Relaxed structures from a DFT study of Al(C2H5)Cp adsorbed on Al/Ni-terminated NiAl(110)

They can include metastable forms and reference structures, such as a clean host or a free molecule. Learned potentials proposed many of the starting structures, and made any amorphous part.

A slab (Al33C7H10Ni32), relaxed in rev-vdW-DF2 with the first 32 atoms held:
82
Lattice="9.9787 0 0 -3.3262 9.408 0 0 0 25" pbc="T T F"
Ni 0 0 6
Al 2.495 0 6
Ni 4.989 0 6
Al 7.484 0 6
Al -0.832 2.352 6
Ni 1.663 2.352 6
Al 4.158 2.352 6
Ni 6.652 2.352 6
Ni -1.663 4.704 6
Al 0.832 4.704 6
Ni 3.326 4.704 6
Al 5.821 4.704 6
Al -2.495 7.056 6
Ni 0 7.056 6
Al 2.495 7.056 6
Ni 4.989 7.056 6
Al 0.832 1.176 8.037
Ni 3.326 1.176 8.037
Al 5.821 1.176 8.037
Ni 8.316 1.176 8.037
Ni 0 3.528 8.037
Al 2.495 3.528 8.037
Ni 4.989 3.528 8.037
Al 7.484 3.528 8.037
Al -0.832 5.88 8.037
Ni 1.663 5.88 8.037
Al 4.158 5.88 8.037
Ni 6.653 5.88 8.037
Ni -1.663 8.232 8.037
Al 0.832 8.232 8.037
Ni 3.326 8.232 8.037
Al 5.821 8.232 8.037
Ni 4.991 0.011 10.027
Al 7.486 0.003 10.038
Al -0.819 2.34 10.047
Ni 1.672 2.353 10.034
Ni 6.64 2.361 10.039
Al 0.837 4.709 10.047
Al 5.819 4.708 10.04
Ni 8.308 4.71 10.024
Ni -0.017 7.055 10.032
Ni 6.654 9.398 10.034
Al 4.159 2.356 10.075
Ni 3.338 4.71 10.072
Ni 4.986 7.042 10.055
Al 2.481 7.059 10.067
Al 7.476 7.052 10.078
Al -0.831 9.406 10.064
Ni 8.323 1.143 11.968
Ni 3.328 1.169 11.991
Ni 0.037 3.527 11.959
Ni 5.031 3.583 12.035
Ni 6.608 5.816 12.043
Ni 1.641 5.854 11.989
Ni -1.656 8.228 11.996
Ni 3.337 8.275 11.958
Al 7.557 3.482 12.081
Al -0.858 5.871 12.148
Al 0.834 8.24 12.138
Al 0.838 1.17 12.166
Al 5.817 1.197 12.175
Al 2.526 3.507 12.181
Al 4.117 5.924 12.2
Al 5.838 8.216 12.163
Al 5.892 4.522 14.108
H 1.543 5.99 14.455
H 7.935 2.998 14.764
C 2.476 5.574 14.839
H 3.811 7.354 14.877
H -1.051 5.317 14.976
C 3.666 6.287 15.034
H 1.919 3.442 15.243
C 7.371 3.803 15.27
C 2.668 4.232 15.271
C 4.636 5.386 15.603
C 3.968 4.111 15.765
C -1.628 4.858 15.798
H 6.856 3.306 16.115
H 4.399 3.22 16.221
H 5.465 5.725 16.232
H 7.84 5.683 16.323
H -0.895 4.43 16.502

A slab (Al33C7H10Ni32), relaxed in rev-vdW-DF2 with the first 32 atoms held:
82
Lattice="9.9787 0 0 -3.3262 9.408 0 0 0 25" pbc="T T F"
Ni 0 0 6
Al 2.495 0 6
Ni 4.989 0 6
Al 7.484 0 6
Al -0.832 2.352 6
Ni 1.663 2.352 6
Al 4.158 2.352 6
Ni 6.652 2.352 6
Ni -1.663 4.704 6
Al 0.832 4.704 6
Ni 3.326 4.704 6
Al 5.821 4.704 6
Al -2.495 7.056 6
Ni 0 7.056 6
Al 2.495 7.056 6
Ni 4.989 7.056 6
Al 0.832 1.176 8.037
Ni 3.326 1.176 8.037
Al 5.821 1.176 8.037
Ni 8.316 1.176 8.037
Ni 0 3.528 8.037
Al 2.495 3.528 8.037
Ni 4.989 3.528 8.037
Al 7.484 3.528 8.037
Al -0.832 5.88 8.037
Ni 1.663 5.88 8.037
Al 4.158 5.88 8.037
Ni 6.653 5.88 8.037
Ni -1.663 8.232 8.037
Al 0.832 8.232 8.037
Ni 3.326 8.232 8.037
Al 5.821 8.232 8.037
Ni 4.997 0.001 10.034
Ni 9.965 0.009 10.038
Al -0.834 2.357 10.039
Ni 1.655 2.358 10.023
Al 4.162 2.357 10.049
Ni 3.309 4.703 10.033
Ni 0.001 7.046 10.035
Al -2.493 7.06 10.038
Ni 4.991 7.066 10.027
Al -0.82 9.396 10.046
Al 7.483 0.002 10.071
Ni 6.663 2.357 10.073
Al 0.823 4.699 10.08
Al 5.806 4.706 10.068
Ni 8.312 4.691 10.054
Al 2.494 7.054 10.063
Ni 3.36 1.172 11.959
Ni 8.352 1.226 12.027
Ni -0.048 3.461 12.047
Ni 4.968 3.501 11.995
Ni 1.67 5.877 11.997
Ni 6.664 5.924 11.958
Ni -1.656 8.2 11.969
Ni 3.327 8.225 11.99
Al 0.902 1.13 12.08
Al 2.465 3.518 12.147
Al 4.16 5.889 12.137
Al 5.851 1.153 12.184
Al 7.443 3.572 12.193
Al -0.816 5.862 12.165
Al 0.838 8.225 12.166
Al 5.817 8.252 12.174
Al 9.19 2.149 14.102
H 4.825 3.635 14.43
H 1.248 0.626 14.767
C 5.751 3.199 14.812
H 7.107 4.961 14.892
H 2.221 2.95 15.012
C 6.947 3.893 15.031
H 5.159 1.069 15.181
C 5.921 1.847 15.224
C 0.675 1.422 15.276
C 7.899 2.97 15.595
C 7.212 1.702 15.73
C 1.645 2.476 15.825
H 0.153 0.914 16.11
H 7.629 0.797 16.171
H 8.72 3.29 16.245
H 1.126 3.29 16.358
H 2.376 2.042 16.526

A slab (Al33C7H10Ni32), relaxed in rev-vdW-DF2 with the first 32 atoms held:
82
Lattice="9.9787 0 0 -3.3262 9.408 0 0 0 25" pbc="T T F"
Ni 0 0 6
Al 2.495 0 6
Ni 4.989 0 6
Al 7.484 0 6
Al -0.832 2.352 6
Ni 1.663 2.352 6
Al 4.158 2.352 6
Ni 6.652 2.352 6
Ni -1.663 4.704 6
Al 0.832 4.704 6
Ni 3.326 4.704 6
Al 5.821 4.704 6
Al -2.495 7.056 6
Ni 0 7.056 6
Al 2.495 7.056 6
Ni 4.989 7.056 6
Al 0.832 1.176 8.037
Ni 3.326 1.176 8.037
Al 5.821 1.176 8.037
Ni 8.316 1.176 8.037
Ni 0 3.528 8.037
Al 2.495 3.528 8.037
Ni 4.989 3.528 8.037
Al 7.484 3.528 8.037
Al -0.832 5.88 8.037
Ni 1.663 5.88 8.037
Al 4.158 5.88 8.037
Ni 6.653 5.88 8.037
Ni -1.663 8.232 8.037
Al 0.832 8.232 8.037
Ni 3.326 8.232 8.037
Al 5.821 8.232 8.037
Ni 4.978 -0.001 10.033
Al 7.469 0.013 10.048
Ni 1.661 2.341 10.028
Ni 6.649 2.363 10.033
Al 9.144 2.35 10.038
Ni 3.341 4.705 10.031
Al -2.494 7.054 10.041
Al 2.488 7.052 10.045
Ni 4.995 7.051 10.024
Ni -3.316 9.4 10.039
Al 4.156 2.354 10.064
Ni -1.662 4.72 10.057
Al 0.844 4.7 10.066
Al 5.827 4.709 10.077
Ni -0.014 7.05 10.072
Al -0.835 9.403 10.078
Ni 3.323 1.185 11.992
Ni 8.307 1.21 11.967
Ni -0.012 3.487 11.958
Ni 4.981 3.533 11.996
Ni 1.683 5.905 11.985
Ni 6.693 5.944 12.041
Ni -1.711 8.174 12.041
Ni 3.286 8.232 11.958
Al 2.49 3.522 12.139
Al 4.181 5.889 12.15
Al 5.744 8.279 12.08
Al 0.834 1.156 12.175
Al 5.813 1.182 12.165
Al 7.465 3.545 12.161
Al -0.792 5.838 12.207
Al 0.798 8.252 12.178
Al 7.384 7.232 14.113
H 1.727 5.766 14.479
H 5.34 8.774 14.738
H -0.535 4.38 14.873
C 0.789 6.169 14.867
H 4.325 6.465 14.95
C -0.397 5.446 15.045
C 0.585 7.504 15.31
C 5.893 7.966 15.252
H 1.327 8.301 15.292
C -1.377 6.333 15.616
C 4.898 6.923 15.775
C -0.719 7.612 15.796
H 6.402 8.463 16.1
H 7.764 5.984 16.229
H 5.395 6.096 16.31
H -1.159 8.493 16.262
H 4.161 7.362 16.468

A slab (Al33C7H10Ni32), relaxed in rev-vdW-DF2 with the first 32 atoms held:
82
Lattice="9.9787 0 0 -3.3262 9.408 0 0 0 25" pbc="T T F"
Ni 0 0 6
Al 2.495 0 6
Ni 4.989 0 6
Al 7.484 0 6
Al -0.832 2.352 6
Ni 1.663 2.352 6
Al 4.158 2.352 6
Ni 6.652 2.352 6
Ni -1.663 4.704 6
Al 0.832 4.704 6
Ni 3.326 4.704 6
Al 5.821 4.704 6
Al -2.495 7.056 6
Ni 0 7.056 6
Al 2.495 7.056 6
Ni 4.989 7.056 6
Al 0.832 1.176 8.037
Ni 3.326 1.176 8.037
Al 5.821 1.176 8.037
Ni 8.316 1.176 8.037
Ni 0 3.528 8.037
Al 2.495 3.528 8.037
Ni 4.989 3.528 8.037
Al 7.484 3.528 8.037
Al -0.832 5.88 8.037
Ni 1.663 5.88 8.037
Al 4.158 5.88 8.037
Ni 6.653 5.88 8.037
Ni -1.663 8.232 8.037
Al 0.832 8.232 8.037
Ni 3.326 8.232 8.037
Al 5.821 8.232 8.037
Al 2.481 0.008 10.048
Ni 6.658 2.334 10.03
Ni 1.66 2.359 10.032
Al 4.16 2.356 10.044
Ni -1.653 4.706 10.025
Ni 0.014 7.046 10.037
Al -2.492 7.059 10.039
Al 2.5 7.056 10.043
Ni 1.671 9.405 10.025
Ni 6.644 9.407 10.032
Al 9.145 2.35 10.065
Al 0.837 4.706 10.076
Ni 3.328 4.717 10.07
Al 5.829 4.691 10.064
Ni 4.977 7.047 10.056
Al 4.156 9.397 10.082
Ni 3.317 1.209 11.963
Ni 8.313 1.179 11.998
Ni -0.006 3.524 11.992
Ni 4.973 3.496 11.979
Ni 1.702 5.937 12.042
Ni 6.687 5.901 11.957
Ni -1.69 8.226 11.969
Ni 3.282 8.163 12.049
Al 7.488 3.53 12.141
Al 0.77 8.285 12.076
Al 0.828 1.179 12.167
Al 5.826 1.151 12.154
Al 2.467 3.547 12.171
Al -0.811 5.877 12.164
Al 4.211 5.852 12.206
Al 5.805 8.242 12.157
Al 2.241 7.015 14.139
H 4.976 3.423 14.501
H 5.797 5.966 14.776
H -0.987 7.596 14.753
C 4.376 4.249 14.886
H 0.948 9.182 14.859
C 4.802 5.585 15.001
C 1.058 8.171 15.292
H 2.447 3.244 15.4
C 3.052 4.149 15.371
C 3.738 6.341 15.586
C -0.328 7.611 15.639
C 2.651 5.417 15.828
H -0.286 6.579 16.023
H 3.865 7.311 16.072
H 1.646 8.316 16.22
H 1.738 5.639 16.378
H -0.837 8.222 16.404

A slab (Al33C7H10Ni32), relaxed in rev-vdW-DF2 with the first 32 atoms held:
82
Lattice="9.9787 0 0 -3.3262 9.408 0 0 0 25" pbc="T T F"
Ni 0 0 6
Al 2.495 0 6
Ni 4.989 0 6
Al 7.484 0 6
Al -0.832 2.352 6
Ni 1.663 2.352 6
Al 4.158 2.352 6
Ni 6.652 2.352 6
Ni -1.663 4.704 6
Al 0.832 4.704 6
Ni 3.326 4.704 6
Al 5.821 4.704 6
Al -2.495 7.056 6
Ni 0 7.056 6
Al 2.495 7.056 6
Ni 4.989 7.056 6
Al 0.832 1.176 8.037
Ni 3.326 1.176 8.037
Al 5.821 1.176 8.037
Ni 8.316 1.176 8.037
Ni 0 3.528 8.037
Al 2.495 3.528 8.037
Ni 4.989 3.528 8.037
Al 7.484 3.528 8.037
Al -0.832 5.88 8.037
Ni 1.663 5.88 8.037
Al 4.158 5.88 8.037
Ni 6.653 5.88 8.037
Ni -1.663 8.232 8.037
Al 0.832 8.232 8.037
Ni 3.326 8.232 8.037
Al 5.821 8.232 8.037
Al 2.497 -0.001 10.04
Al 7.485 0.004 10.039
Ni 1.67 2.348 10.024
Ni 6.642 2.351 10.034
Al 9.131 2.361 10.047
Ni -1.667 4.715 10.034
Al 0.833 4.711 10.046
Ni 3.33 4.689 10.031
Ni 4.998 7.062 10.028
Ni -3.315 9.401 10.038
Al 4.156 2.345 10.076
Al 5.818 4.705 10.064
Al 2.502 7.045 10.066
Al -2.492 7.061 10.078
Ni 0 7.071 10.072
Ni 1.65 9.401 10.055
Ni 3.282 1.117 12.039
Ni 8.28 1.174 11.968
Ni 4.982 3.534 11.996
Ni -0.014 3.565 11.959
Ni 1.644 5.853 11.987
Ni 6.642 5.879 11.992
Ni -1.626 8.297 12.041
Ni 3.361 8.257 11.959
Al 0.761 1.232 12.08
Al 2.494 3.503 12.147
Al 4.161 5.886 12.14
Al 5.799 1.187 12.163
Al 7.475 3.534 12.165
Al -0.864 5.905 12.18
Al 0.885 8.21 12.202
Al 5.84 8.237 12.176
Al 2.309 0.031 14.111
H 1.751 5.789 14.474
H 0.225 1.503 14.765
C 1.068 6.551 14.857
H 2.348 8.373 14.875
H 2.128 3.163 14.964
C 1.378 7.905 15.04
C 1.166 1.218 15.271
H -0.787 5.366 15.271
C -0.265 6.322 15.292
C 0.224 8.552 15.607
C 1.867 2.479 15.791
C -0.782 7.525 15.777
H 0.854 0.581 16.121
H 3.614 0.048 16.22
H -1.759 7.662 16.24
H 2.808 2.252 16.319
H 1.232 3.05 16.488
